Relaxed structures: P6/mmm TaB2(10-12) on Pm-3m Sc3InN(100)

2 cells of TaB2(10-12) on 2 of Sc3InN(100), with [10-1-1] along [011]; the film is strained by +2.2% and +0.3% in the plane and −0.5% along its normal. The learned potential PET-MAD placed the film on the substrate, for up to three pairs of terminations. DFT then relaxed up to 6 Å on each side of the interface, with the rest of the substrate held and the rest of the film rigid, and the same atoms of each slab alone.

The interface (32 B, 6 In, 6 N, 18 Sc and 16 Ta atoms), relaxed in r2SCAN+rVV10:
78
Lattice="4.453 4.453 0 -4.453 4.453 0 0 0 38.4" pbc="T T F"
Sc -2.225 2.226 7.448
Sc -2.225 6.679 7.448
In -0.001 4.449 7.535
In -0.001 8.902 7.535
Sc 0.002 2.224 9.615
Sc -2.224 4.449 9.617
Sc 2.229 4.449 9.617
N -2.227 6.675 9.629
Sc 0.002 6.677 9.615
N 2.226 6.675 9.629
Sc -2.224 2.228 11.84
Sc -2.224 6.681 11.84
In 0 4.45 11.877
In 0 8.903 11.877
N -2.227 2.226 14.062
Sc 0 2.227 14.062
N 2.227 2.226 14.062
Sc -2.226 4.453 14.062
Sc 2.226 4.453 14.062
Sc 0 6.679 14.062
Sc 2.25 2.251 16.344
In 4.445 4.446 16.304
In 0.002 4.456 16.262
Sc 2.196 6.65 16.255
N -2.22 2.235 18.302
Sc -0.06 2.247 18.549
N 2.182 2.185 18.487
Sc -2.208 4.395 18.549
Sc 2.233 4.514 18.783
Sc 0.058 6.69 18.783
Ta 2.147 2.151 20.633
Ta -0.082 4.375 20.716
B 3.799 3.803 20.858
B 1.541 5.998 20.989
B 2.169 4.388 21.337
B -0.069 6.626 21.337
Ta -0.659 1.567 21.933
Ta -2.89 3.799 21.933
B 1.039 3.254 22.394
B -1.204 5.496 22.394
B 1.592 1.597 22.839
B -0.634 3.823 22.849
Ta 3.288 3.293 23.284
Ta 1.055 5.513 23.308
B 0.507 0.511 23.742
B -1.719 2.738 23.746
B 3.317 5.547 24.218
B 1.09 7.775 24.218
Ta 0.547 2.776 24.7
Ta -1.681 5.005 24.7
B 2.24 4.467 25.157
B 0.01 6.698 25.157
B 2.816 2.82 25.616
B 0.588 5.045 25.629
Ta 0.047 0.052 26.092
Ta -2.179 2.278 26.092
B 1.737 1.742 26.54
B -0.489 3.969 26.54
B 0.082 2.312 26.996
B -2.145 4.539 26.996
Ta 1.757 3.986 27.492
Ta -0.47 6.213 27.492
B -1.012 1.22 27.925
B -3.238 3.447 27.925
B 3.992 3.997 28.386
B 1.765 6.223 28.386
Ta 1.259 1.26 28.806
Ta -0.968 3.487 28.806
B 2.917 2.921 29.489
B 0.691 5.147 29.489
B 1.277 3.506 29.94
B -0.95 5.732 29.94
Ta 3.012 5.243 30.16
Ta 0.786 7.47 30.16
B 0.161 2.391 30.726
B -2.066 4.617 30.726
B 0.717 0.719 30.976
B -1.51 2.945 30.976

The strained slab of P6/mmm TaB2(10-12) alone (32 B and 16 Ta atoms), relaxed in r2SCAN+rVV10:
48
Lattice="4.453 4.453 0 -4.453 4.453 0 0 0 24" pbc="T T F"
Ta 2.21 2.221 6.888
Ta -0.017 4.447 6.888
B 2.317 4.555 6.991
B 0.091 6.781 6.991
B 3.842 3.853 7.152
B 1.616 6.079 7.152
Ta -0.635 1.603 8.103
Ta -2.861 3.829 8.103
B 1.04 3.277 8.567
B -1.187 5.503 8.567
B 1.606 1.617 9.006
B -0.62 3.844 9.006
Ta 3.29 3.301 9.485
Ta 1.064 5.528 9.485
B 0.515 0.526 9.914
B -1.711 2.753 9.914
B 3.313 5.55 10.362
B 1.086 7.777 10.362
Ta 0.551 2.789 10.857
Ta -1.675 5.016 10.857
B 2.235 4.473 11.308
B 0.009 6.699 11.308
B 2.816 2.826 11.791
B 0.589 5.053 11.791
Ta 0.041 0.052 12.253
Ta -2.185 2.279 12.253
B 1.731 1.743 12.7
B -0.495 3.969 12.7
B 0.076 2.313 13.157
B -2.151 4.539 13.157
Ta 1.751 3.986 13.653
Ta -0.475 6.213 13.653
B -1.018 1.221 14.085
B -3.244 3.447 14.085
B 3.986 3.997 14.547
B 1.76 6.224 14.547
Ta 1.253 1.261 14.967
Ta -0.974 3.487 14.967
B 2.911 2.921 15.65
B 0.685 5.147 15.65
B 1.271 3.506 16.101
B -0.956 5.733 16.101
Ta 3.006 5.244 16.321
Ta 0.78 7.47 16.321
B 0.155 2.391 16.887
B -2.072 4.617 16.887
B 0.711 0.719 17.136
B -1.516 2.946 17.136

The interface (32 B, 6 In, 6 N, 18 Sc and 16 Ta atoms), relaxed in r2SCAN+rVV10:
78
Lattice="4.453 4.453 0 -4.453 4.453 0 0 0 36" pbc="T T F"
Sc -2.225 2.226 6.501
Sc -2.225 6.679 6.501
In -0.001 4.449 6.588
In -0.001 8.902 6.588
Sc 0.002 2.224 8.668
Sc -2.224 4.449 8.669
Sc 2.229 4.449 8.669
N -2.227 6.675 8.682
Sc 0.002 6.677 8.668
N 2.226 6.675 8.682
Sc -2.224 2.228 10.893
In 0 4.45 10.93
Sc -2.224 6.681 10.893
In 0 8.903 10.93
N -2.227 2.226 13.115
Sc 0 2.227 13.115
N 2.227 2.226 13.115
Sc -2.226 4.453 13.115
Sc 2.226 4.453 13.115
Sc 0 6.679 13.115
Sc 2.09 2.091 15.339
In 4.447 4.447 15.255
In 0.033 4.487 15.27
Sc -2.076 2.378 15.411
Sc 2.29 4.531 17.335
Sc 0.076 6.744 17.335
N 2.177 2.179 17.37
N -2.213 2.242 17.684
Sc 0.015 2.264 18.338
Sc -2.192 4.471 18.338
B 2.535 2.538 18.732
B 1.667 3.912 19.363
B 0.035 4.492 19.39
B -0.544 6.123 19.363
Ta 1.71 6.166 19.985
Ta 3.909 3.912 20.068
B 1.121 1.124 20.424
B -1.056 3.4 20.385
B -0.488 1.744 20.829
B -2.712 3.968 20.829
Ta 1.162 3.396 21.453
Ta -1.061 5.618 21.454
B 2.862 5.111 21.844
B 0.655 7.319 21.844
B 3.429 3.432 22.289
B 1.212 5.669 22.306
Ta 0.66 0.663 22.799
Ta -1.577 2.88 22.8
B 0.112 4.568 23.236
B 2.335 2.338 23.251
B 0.682 2.908 23.734
B -1.548 5.138 23.734
Ta 2.365 4.591 24.164
Ta 0.134 6.821 24.164
B -0.407 1.823 24.647
B -2.634 4.049 24.647
B 0.171 0.174 25.108
B -2.056 2.4 25.108
Ta 1.858 1.86 25.587
Ta -0.369 4.087 25.587
B 3.546 3.55 26.04
B 1.32 5.777 26.04
B 1.885 4.116 26.491
B -0.341 6.342 26.491
Ta -0.885 1.343 26.943
Ta -3.111 3.569 26.943
B 0.796 3.027 27.425
B -1.431 5.254 27.425
B 1.352 1.357 27.872
B -0.874 3.583 27.872
Ta 3.06 3.064 28.314
Ta 0.834 5.291 28.314
B 0.204 0.208 29.148
B -2.022 2.434 29.148
B 3.07 5.299 29.228
B 0.843 7.526 29.228
Ta 0.269 2.502 29.566
Ta -1.958 4.729 29.566

The strained slab of P6/mmm TaB2(10-12) alone (32 B and 16 Ta atoms), relaxed in r2SCAN+rVV10:
48
Lattice="4.453 4.453 0 -4.453 4.453 0 0 0 24" pbc="T T F"
B 1.768 4.001 6.813
B -0.458 6.228 6.813
B 2.33 2.337 7.077
B 0.104 4.564 7.077
Ta 3.94 3.947 7.666
Ta 1.714 6.173 7.666
B 1.219 1.226 7.901
B -1.007 3.453 7.901
B -0.42 1.813 8.358
B -2.647 4.04 8.358
Ta 1.233 3.466 9.021
Ta -0.994 5.693 9.021
B 2.947 5.18 9.411
B 0.72 7.407 9.411
B 3.498 3.505 9.877
B 1.272 5.732 9.877
Ta 0.726 0.733 10.372
Ta -1.501 2.959 10.372
B 2.414 2.421 10.833
B 0.188 4.647 10.833
B 0.751 2.984 11.295
B -1.476 5.211 11.295
Ta 2.437 4.671 11.74
Ta 0.211 6.897 11.74
B -0.331 1.902 12.218
B -2.558 4.129 12.218
B 0.247 0.254 12.679
B -1.98 2.48 12.679
Ta 1.934 1.94 13.158
Ta -0.293 4.166 13.158
B 3.622 3.63 13.611
B 1.396 5.857 13.611
B 1.961 4.195 14.062
B -0.265 6.422 14.062
Ta -0.809 1.422 14.514
Ta -3.035 3.649 14.514
B 0.872 3.107 14.996
B -1.355 5.334 14.996
B 1.428 1.437 15.443
B -0.798 3.663 15.443
Ta 3.136 3.144 15.885
Ta 0.91 5.37 15.885
B 0.28 0.287 16.719
B -1.946 2.514 16.719
B 3.146 5.379 16.799
B 0.919 7.605 16.799
Ta 0.345 2.582 17.137
Ta -1.882 4.808 17.137

The interface (32 B, 6 In, 6 N, 18 Sc and 16 Ta atoms), relaxed in r2SCAN+rVV10:
78
Lattice="4.453 4.453 0 -4.453 4.453 0 0 0 38.4" pbc="T T F"
Sc -0.001 2.221 7.567
Sc -2.226 4.449 7.567
Sc 2.227 4.449 7.567
Sc -0.001 6.674 7.567
N -2.227 6.672 7.675
N 2.226 6.672 7.675
In -4.451 4.45 9.832
In 0.002 4.45 9.832
Sc -2.224 2.228 9.858
Sc -2.224 6.681 9.858
N -2.227 2.226 12.079
Sc 0 2.227 12.079
N 2.227 2.226 12.079
Sc -2.226 4.453 12.079
Sc 2.226 4.453 12.079
Sc 0 6.679 12.079
Sc 2.228 2.229 14.296
In 4.442 4.442 14.278
In 0.009 4.463 14.278
Sc 2.225 6.679 14.295
N -2.223 2.232 16.502
Sc 0 2.234 16.468
N 2.221 2.223 16.516
Sc -2.221 4.455 16.468
Sc 2.209 4.457 16.532
Sc 0.002 6.665 16.532
In 4.405 4.407 18.494
In 0.063 4.519 18.69
Sc 2.073 2.075 18.771
Sc -2.038 2.418 18.782
Ta 2.314 4.5 20.611
Ta 0.044 6.77 20.611
B -0.527 1.689 20.92
B -2.768 3.93 20.92
B 0.083 0.087 21.3
B -2.162 2.295 21.276
Ta -0.534 3.923 21.829
Ta 1.698 1.702 21.933
B 3.396 3.399 22.341
B 1.168 5.624 22.313
B 1.729 3.964 22.771
B -0.493 6.186 22.771
Ta -1.047 1.207 23.259
Ta -3.25 3.41 23.259
B 0.64 2.883 23.693
B -1.574 5.097 23.693
B 1.225 1.229 24.168
B -0.996 3.461 24.161
Ta 2.915 2.919 24.642
Ta 0.675 5.132 24.641
B 0.143 0.147 25.107
B -2.081 2.376 25.106
B 2.946 5.178 25.569
B 0.721 7.402 25.569
Ta 0.176 2.406 26.035
Ta -2.05 4.633 26.035
B 1.866 4.097 26.483
B -0.36 6.324 26.483
B 2.437 2.441 26.939
B 0.21 4.667 26.939
Ta 4.112 4.114 27.436
Ta 1.886 6.341 27.436
B 1.344 1.349 27.868
B -0.883 3.575 27.868
B -0.332 1.899 28.33
B -2.559 4.125 28.33
Ta 1.388 3.615 28.75
Ta -0.839 5.841 28.75
B 3.046 5.275 29.432
B 0.82 7.502 29.432
B 3.632 3.634 29.883
B 1.406 5.86 29.883
Ta 0.915 0.918 30.103
Ta -1.312 3.145 30.103
B 2.516 2.519 30.669
B 0.289 4.745 30.669
B 0.846 3.073 30.919
B -1.381 5.3 30.919
